Relaxed structures from a DFT study of an adlayer of dmbd on Ru(10-11)

They can include metastable forms and reference structures, such as a clean host or a free molecule. Learned potentials proposed many of the starting structures, and made any amorphous part.

A slab (C18H30Ru56), relaxed in rev-vdW-DF2 with the first 28 atoms held:
104
Lattice="9.7555 0 0 -4.8777 9.4871 0 0 0 25" pbc="T T F"
Ru 3.493 0 6
Ru 8.371 1.355 6
Ru 3.493 2.711 6
Ru -1.385 4.066 6
Ru 3.493 5.421 6
Ru -1.385 6.777 6
Ru 3.493 8.132 6
Ru 0.866 0 6.343
Ru 5.743 1.355 6.343
Ru 0.866 2.711 6.343
Ru 5.744 4.066 6.343
Ru 0.866 5.421 6.343
Ru 5.744 6.777 6.343
Ru 0.866 8.132 6.343
Ru 7.241 0 8.058
Ru 2.363 1.355 8.058
Ru 7.241 2.711 8.058
Ru 2.363 4.066 8.058
Ru -2.515 5.421 8.058
Ru 2.363 6.777 8.058
Ru -2.515 8.132 8.058
Ru 4.614 0 8.401
Ru -0.264 1.355 8.401
Ru 4.614 2.711 8.401
Ru -0.264 4.066 8.401
Ru 4.614 5.421 8.401
Ru -0.264 6.777 8.401
Ru 4.614 8.132 8.401
Ru 1.212 0.011 10.141
Ru 1.234 2.726 10.148
Ru 6.091 4.067 10.142
Ru 1.214 5.427 10.145
Ru 1.215 8.135 10.099
Ru 6.106 1.369 10.152
Ru 6.091 6.782 10.157
Ru 8.332 0.006 10.507
Ru 3.473 1.359 10.467
Ru -1.381 2.704 10.479
Ru 3.46 4.066 10.497
Ru -1.415 5.43 10.497
Ru 3.482 6.796 10.5
Ru -1.401 8.113 10.479
Ru 5.093 2.694 12.145
Ru 0.156 4.065 12.134
Ru 5.018 5.424 12.125
Ru 0.159 6.74 12.149
Ru 0.147 9.477 12.085
Ru 0.166 1.357 12.191
Ru 5.027 8.151 12.155
Ru -2.486 9.471 12.388
Ru 7.275 4.073 12.468
Ru 2.37 8.132 12.454
Ru 7.302 1.323 12.568
Ru 2.419 2.685 12.589
Ru 2.41 5.401 12.559
Ru -2.472 6.782 12.554
C 0.19 0.178 13.992
C 3.983 2.377 14.02
H 5.046 2.865 13.989
H 4.909 4.957 13.956
C 3.877 5.44 14.105
H 4.801 8.557 14.055
C -0.048 6.171 14.177
H -0.074 5.074 14.327
H 4.111 1.36 14.398
C 8.836 1.035 14.459
C 7.195 4.695 14.518
C -1.303 6.858 14.514
C 2.435 8.537 14.527
H 1.109 0.313 14.586
C 7.498 0.513 14.635
H 3.989 6.423 14.555
H -0.379 8.794 14.609
C -2.524 6.148 14.747
H 0.815 6.579 14.701
C 3.012 3.129 14.787
H -1.611 4.206 14.771
C 2.959 4.58 14.813
H 0.326 2.735 14.952
H 3.264 7.976 14.994
H 1.498 8.224 14.999
H 6.374 4.204 15.061
C -1.125 8.206 15.166
H -2.055 8.787 15.198
C -0.475 2.128 15.394
H 5.603 0.754 15.649
H 6.524 2.265 15.568
H -3.842 7.705 15.613
C 6.613 1.177 15.675
H -1.288 2.781 15.714
H 2.385 1.335 15.849
C 6.297 6.696 15.812
C 2.593 2.394 16.05
C 2.304 5.197 16.032
H 5.441 6.032 15.972
H 2.32 6.292 15.989
H 1.265 4.872 16.188
H -0.766 8.093 16.209
H -0.087 1.644 16.31
H 1.73 2.821 16.564
H 7.019 0.972 16.686
H 3.444 2.426 16.758
H -2.909 6.746 16.771
H 2.875 4.899 16.931

A slab (C18H30Ru56), relaxed in rev-vdW-DF2 with the first 28 atoms held:
104
Lattice="9.7555 0 0 -4.8777 9.4871 0 0 0 25" pbc="T T F"
Ru 3.493 0 6
Ru 8.371 1.355 6
Ru 3.493 2.711 6
Ru -1.385 4.066 6
Ru 3.493 5.421 6
Ru -1.385 6.777 6
Ru 3.493 8.132 6
Ru 0.866 0 6.343
Ru 5.743 1.355 6.343
Ru 0.866 2.711 6.343
Ru 5.744 4.066 6.343
Ru 0.866 5.421 6.343
Ru 5.744 6.777 6.343
Ru 0.866 8.132 6.343
Ru 7.241 0 8.058
Ru 2.363 1.355 8.058
Ru 7.241 2.711 8.058
Ru 2.363 4.066 8.058
Ru -2.515 5.421 8.058
Ru 2.363 6.777 8.058
Ru -2.515 8.132 8.058
Ru 4.614 0 8.401
Ru -0.264 1.355 8.401
Ru 4.614 2.711 8.401
Ru -0.264 4.066 8.401
Ru 4.614 5.421 8.401
Ru -0.264 6.777 8.401
Ru 4.614 8.132 8.401
Ru 6.085 1.367 10.125
Ru 1.214 2.724 10.139
Ru 6.085 4.076 10.141
Ru 1.214 5.426 10.139
Ru 1.229 8.127 10.134
Ru 1.213 0.003 10.182
Ru 6.102 6.778 10.151
Ru -1.408 8.131 10.429
Ru 8.342 0 10.544
Ru 3.468 1.378 10.462
Ru 8.339 2.702 10.497
Ru 3.466 4.087 10.504
Ru -1.394 5.419 10.463
Ru 3.501 6.82 10.531
Ru 5.004 2.709 12.147
Ru 0.12 4.052 12.146
Ru 0.14 6.76 12.086
Ru 0.148 9.484 12.076
Ru 0.144 1.375 12.176
Ru 5.02 5.436 12.162
Ru 2.362 2.72 12.396
Ru -2.48 6.766 12.416
Ru 5.05 8.178 12.362
Ru 2.482 0.033 12.488
Ru 7.253 4.109 12.514
Ru 2.308 8.1 12.465
Ru 7.211 1.368 12.567
Ru 2.361 5.394 12.564
C 9.536 0.101 13.983
H 0.203 1.201 14.014
C 5.784 1.718 14.149
H 4.99 2.549 14.086
C -1.787 8.152 14.09
H -0.282 3.338 14.206
C -1.097 4.098 14.177
C 3.841 5.513 14.181
H 4.289 6.493 14.343
H -2.139 7.063 14.271
H 8.528 0.11 14.377
H 4.534 4.685 14.379
H -0.744 8.255 14.414
H 5.328 0.847 14.637
C 7.078 2.163 14.638
C 7.337 3.634 14.583
H -0.814 5.073 14.562
C 1.897 7.699 14.563
C -4.162 8.676 14.573
C -2.742 9.133 14.554
H 2.953 7.988 14.67
C 2.539 5.28 14.804
H 2.934 3.184 14.945
C 1.654 6.358 15.048
H 1.239 8.447 15.024
H 6.614 5.503 15.409
H 3.489 1.094 15.458
H 1.32 3.619 15.54
C 2.365 3.954 15.493
C 2.531 0.598 15.662
C 6.672 4.442 15.682
H 1.766 1.375 15.806
H -0.334 6.792 15.837
C 7.617 1.513 15.903
H 5.654 4.086 15.902
H 4.202 7.604 15.943
C 5.232 7.973 15.875
H 7.409 0.436 15.97
H 8.701 1.668 16.022
C 0.571 6.221 16.088
H 5.908 7.135 16.093
H 0.287 5.19 16.32
H 2.759 3.983 16.527
H 2.636 0.054 16.62
H 7.254 4.364 16.62
H -4.402 8.705 16.695
H 7.125 1.987 16.773
H 0.968 6.668 17.02

A slab (C24H40Ru56), relaxed in rev-vdW-DF2 with the first 28 atoms held:
120
Lattice="9.7555 0 0 -4.8777 9.4871 0 0 0 25" pbc="T T F"
Ru 3.493 0 6
Ru 8.371 1.355 6
Ru 3.493 2.711 6
Ru -1.385 4.066 6
Ru 3.493 5.421 6
Ru -1.385 6.777 6
Ru 3.493 8.132 6
Ru 0.866 0 6.343
Ru 5.743 1.355 6.343
Ru 0.866 2.711 6.343
Ru 5.744 4.066 6.343
Ru 0.866 5.421 6.343
Ru 5.744 6.777 6.343
Ru 0.866 8.132 6.343
Ru 7.241 0 8.058
Ru 2.363 1.355 8.058
Ru 7.241 2.711 8.058
Ru 2.363 4.066 8.058
Ru -2.515 5.421 8.058
Ru 2.363 6.777 8.058
Ru -2.515 8.132 8.058
Ru 4.614 0 8.401
Ru -0.264 1.355 8.401
Ru 4.614 2.711 8.401
Ru -0.264 4.066 8.401
Ru 4.614 5.421 8.401
Ru -0.264 6.777 8.401
Ru 4.614 8.132 8.401
Ru 1.202 2.726 10.133
Ru 1.2 5.434 10.128
Ru 6.099 6.772 10.139
Ru -3.685 9.484 10.123
Ru 6.106 1.361 10.159
Ru 6.091 4.087 10.161
Ru 1.218 8.133 10.152
Ru 3.473 1.38 10.469
Ru 8.344 2.729 10.475
Ru 3.483 4.106 10.498
Ru -1.425 5.435 10.513
Ru 3.498 6.765 10.523
Ru -1.399 8.153 10.473
Ru 3.464 9.471 10.486
Ru 5.001 0.049 12.138
Ru 0.099 1.359 12.091
Ru 5.006 2.723 12.117
Ru 0.144 4.067 12.149
Ru 0.147 6.799 12.123
Ru 5.072 8.146 12.18
Ru 5.028 5.35 12.256
Ru 2.352 0.032 12.373
Ru 2.338 2.672 12.424
Ru 2.385 8.108 12.446
Ru 7.311 4.041 12.506
Ru 2.379 5.451 12.461
Ru 7.265 1.312 12.594
Ru -2.447 6.739 12.552
C 5.471 1.39 14.015
H 0.158 4.623 13.995
H -0.88 8.48 14.023
H 6.448 2.064 14.109
H 4.672 2.178 14.132
C -0.778 3.959 14.138
C -1.052 7.389 14.092
C -3.671 8.731 14.139
H 2.105 0 14.189
H 8.161 0.835 14.241
H 5.038 5.993 14.205
H 2.045 3.532 14.298
H -0.083 6.889 14.319
C 2.777 9.269 14.299
H -1.554 4.691 14.437
C 5.123 4.883 14.415
H 3.166 6.717 14.445
C 1.8 2.446 14.486
H 3.65 8.651 14.538
H -4.468 9.366 14.542
C 2.438 5.904 14.605
H 6.17 4.672 14.673
H 2.683 1.953 14.897
H 1.487 6.34 14.929
C -2.067 7.045 15.089
C -3.298 7.686 15.105
C 5.492 0.487 15.17
C -0.555 2.954 15.155
C 0.632 2.252 15.308
C 1.726 9.185 15.31
C 4.238 4.487 15.503
C 2.952 4.972 15.603
H 7.266 3.404 15.949
H 3.748 1.345 16.124
H 4.588 7.973 16.144
C 4.429 0.498 16.233
C 8.134 2.794 16.2
H -0.706 5.731 16.151
H -1.053 9.062 16.218
H 7.789 1.753 16.308
H 5.465 2.88 16.289
C -1.671 6.228 16.295
C 5.556 7.486 16.292
H 1.673 0.756 16.492
C 0.776 1.384 16.538
H 1.017 4.738 16.515
H 5.372 6.43 16.526
H 2.711 7.631 16.464
C 4.851 3.713 16.643
H -2.415 5.47 16.575
C 1.912 8.37 16.564
H -0.092 0.726 16.694
C 2.077 4.721 16.804
H 0.995 7.828 16.846
H 4.874 0.572 17.24
H -1.264 3.113 17.198
H -1.569 6.898 17.171
H -3.74 7.942 17.189
H 4.104 3.303 17.331
H 2.266 3.761 17.299
H 5.513 4.359 17.251
H 0.854 2.007 17.449
H 2.168 9.027 17.419
H 2.219 5.514 17.562

A slab (C24H40Ru56), relaxed in rev-vdW-DF2 with the first 28 atoms held:
120
Lattice="9.7555 0 0 -4.8777 9.4871 0 0 0 25" pbc="T T F"
Ru 3.493 0 6
Ru 8.371 1.355 6
Ru 3.493 2.711 6
Ru -1.385 4.066 6
Ru 3.493 5.421 6
Ru -1.385 6.777 6
Ru 3.493 8.132 6
Ru 0.866 0 6.343
Ru 5.743 1.355 6.343
Ru 0.866 2.711 6.343
Ru 5.744 4.066 6.343
Ru 0.866 5.421 6.343
Ru 5.744 6.777 6.343
Ru 0.866 8.132 6.343
Ru 7.241 0 8.058
Ru 2.363 1.355 8.058
Ru 7.241 2.711 8.058
Ru 2.363 4.066 8.058
Ru -2.515 5.421 8.058
Ru 2.363 6.777 8.058
Ru -2.515 8.132 8.058
Ru 4.614 0 8.401
Ru -0.264 1.355 8.401
Ru 4.614 2.711 8.401
Ru -0.264 4.066 8.401
Ru 4.614 5.421 8.401
Ru -0.264 6.777 8.401
Ru 4.614 8.132 8.401
Ru 1.202 0.007 10.096
Ru 1.214 2.712 10.127
Ru 1.214 5.418 10.127
Ru 6.093 6.796 10.124
Ru 1.206 8.157 10.136
Ru 6.092 1.35 10.165
Ru 6.11 4.076 10.158
Ru 8.338 0.013 10.511
Ru 3.457 1.365 10.534
Ru -1.383 2.721 10.495
Ru 3.492 4.043 10.488
Ru -1.382 5.438 10.452
Ru 3.474 6.816 10.495
Ru -1.391 8.138 10.498
Ru 0.224 1.336 12.099
Ru 4.981 5.438 12.104
Ru 0.168 6.783 12.12
Ru 5.047 8.122 12.146
Ru 5.027 2.736 12.154
Ru 0.142 4.043 12.159
Ru 0.126 9.485 12.165
Ru 7.289 1.351 12.425
Ru 2.381 5.42 12.37
Ru -2.507 6.76 12.382
Ru 7.242 4.083 12.548
Ru 2.408 8.127 12.61
Ru -2.457 9.446 12.573
Ru 2.454 2.823 12.733
H -0.056 0.716 13.984
H 1.19 2.361 14.019
H 5.339 2.531 14.012
C 1.589 6.673 14.021
C 0.86 0.021 14.051
C 6.435 2.919 14.133
H 5.185 8.499 14.087
C 0.484 3.289 14.162
C -2.258 5.464 14.227
H 1.911 5.576 14.216
H -2.362 6.622 14.25
H 4.582 0.28 14.335
H 6.943 1.903 14.339
H -0.507 2.817 14.283
H 0.507 6.704 14.312
C -1.262 9.174 14.341
H -1.181 5.301 14.421
H 4.214 6.268 14.497
H -0.926 8.131 14.478
C 3.24 3.263 14.698
H 4.096 3.957 14.679
C 2.483 7.596 14.743
H 3.633 2.282 15.03
C 3.758 6.931 15.254
C 1.471 0.239 15.409
C 6.377 3.689 15.433
C 6.737 4.992 15.412
C 2.805 0.073 15.543
C 0.944 3.792 15.472
H 7.783 0.671 15.616
H 4.503 7.671 15.564
C 2.273 3.747 15.734
C 1.91 8.326 15.922
H 3.526 6.33 16.149
C 7.161 0.068 16.275
H -0.14 1.37 16.276
H -1.048 3.638 16.267
H -3.109 6.969 16.265
H 0.086 7.274 16.415
C -0.086 4.097 16.526
C 0.584 0.597 16.567
H 5.312 2.171 16.558
H -0.27 5.177 16.625
C 6.648 5.918 16.596
C 6.02 2.994 16.712
H 4.579 0.222 16.754
C 1.078 7.478 16.849
C 3.494 0.146 16.881
H 4.871 9.225 16.929
H 3.768 4.595 17.042
H 1.559 6.504 17.017
C 2.833 4.023 17.103
H 6.883 0.488 17.241
H 6.926 2.57 17.177
H 5.746 5.752 17.204
H -2.239 5.793 17.269
H 1.157 0.985 17.42
H 5.594 3.686 17.448
H 3.156 1.007 17.477
H 0.215 3.723 17.515
H -1.586 8.732 17.486
H 3.088 3.079 17.617
H 2.14 4.575 17.751
H 0.925 7.968 17.821

A slab (C24H40Ru56), relaxed in rev-vdW-DF2 with the first 28 atoms held:
120
Lattice="9.7555 0 0 -4.8777 9.4871 0 0 0 25" pbc="T T F"
Ru 3.493 0 6
Ru 8.371 1.355 6
Ru 3.493 2.711 6
Ru -1.385 4.066 6
Ru 3.493 5.421 6
Ru -1.385 6.777 6
Ru 3.493 8.132 6
Ru 0.866 0 6.343
Ru 5.743 1.355 6.343
Ru 0.866 2.711 6.343
Ru 5.744 4.066 6.343
Ru 0.866 5.421 6.343
Ru 5.744 6.777 6.343
Ru 0.866 8.132 6.343
Ru 7.241 0 8.058
Ru 2.363 1.355 8.058
Ru 7.241 2.711 8.058
Ru 2.363 4.066 8.058
Ru -2.515 5.421 8.058
Ru 2.363 6.777 8.058
Ru -2.515 8.132 8.058
Ru 4.614 0 8.401
Ru -0.264 1.355 8.401
Ru 4.614 2.711 8.401
Ru -0.264 4.066 8.401
Ru 4.614 5.421 8.401
Ru -0.264 6.777 8.401
Ru 4.614 8.132 8.401
Ru 1.206 0.008 10.113
Ru 1.233 2.724 10.128
Ru 1.22 5.436 10.138
Ru 1.221 8.121 10.111
Ru 6.104 1.375 10.169
Ru 6.096 4.066 10.158
Ru 6.104 6.781 10.166
Ru 8.349 0.024 10.489
Ru 3.472 1.368 10.486
Ru -1.385 2.703 10.504
Ru 3.5 4.071 10.494
Ru -1.397 5.401 10.488
Ru 3.49 6.787 10.496
Ru -1.431 8.141 10.465
Ru 0.203 4.066 12.148
Ru 0.131 6.795 12.088
Ru 5.06 8.141 12.126
Ru 0.111 9.484 12.088
Ru 0.166 1.316 12.158
Ru 5.007 2.67 12.175
Ru 5.022 5.422 12.165
Ru 2.36 2.716 12.407
Ru 2.355 8.128 12.385
Ru 7.299 4.044 12.465
Ru -2.497 6.725 12.511
Ru 2.466 0.042 12.577
Ru 7.268 1.314 12.551
Ru 2.403 5.524 12.618
H -1.394 4.643 13.944
H 0.207 9.389 13.852
C 0.476 0.255 13.983
H 5.029 8.614 13.951
C 3.889 4.985 14.13
H 3.093 8.354 14.088
C 1.23 3.894 14.168
H 3.833 3.908 14.203
H -1.761 6.692 14.207
C -0.912 9.259 14.158
H 1.577 0.197 14.291
H 6.16 1.728 14.31
C 5.254 2.398 14.309
H 4.927 5.38 14.284
C 2.533 9.35 14.298
H 2.031 3.115 14.379
H -0.938 8.213 14.467
H 5.649 3.364 14.606
H 0.303 3.465 14.568
C -2.846 6.796 14.644
C -2.012 3.983 14.663
C 1.558 5.202 14.769
C 2.875 5.695 14.845
H 1.572 9.085 14.755
H 8.203 3.008 14.85
H -3.103 7.832 14.859
C -0.211 0.768 15.194
C 8.21 0.514 15.349
C 3.865 0.628 15.355
C 4.348 1.903 15.366
H -0.481 5.578 15.397
H 0.56 7.017 15.41
H 4.16 7.289 15.517
C 0.529 5.933 15.587
C 7.266 4.648 15.805
C -2.987 5.97 15.778
C 3.255 6.755 15.829
H 1.612 1.652 15.918
H 2.462 7.476 16.036
C 0.602 1.427 16.278
H 4.545 3.799 16.394
H 6.622 1.391 16.541
H -2.411 8.873 16.468
H 0.152 2.374 16.614
C 4.164 2.788 16.586
C -1.472 9.421 16.61
C 7.484 0.716 16.653
H 0.735 5.767 16.663
H 3.487 6.245 16.783
H 3.106 2.881 16.883
H 5.766 7.531 16.905
H -0.719 8.664 16.9
H 2.194 9.239 16.999
H 7.993 3.074 17.084
C 6.276 6.574 17.072
H 0.701 0.782 17.168
C 7.451 4.016 17.161
H 3.275 0.617 17.458
H 8.131 1.095 17.453
H 4.705 2.392 17.464
H 5.581 5.91 17.608
H 6.503 3.824 17.688
H -1.717 4.688 17.812
H -2.638 6.767 17.763
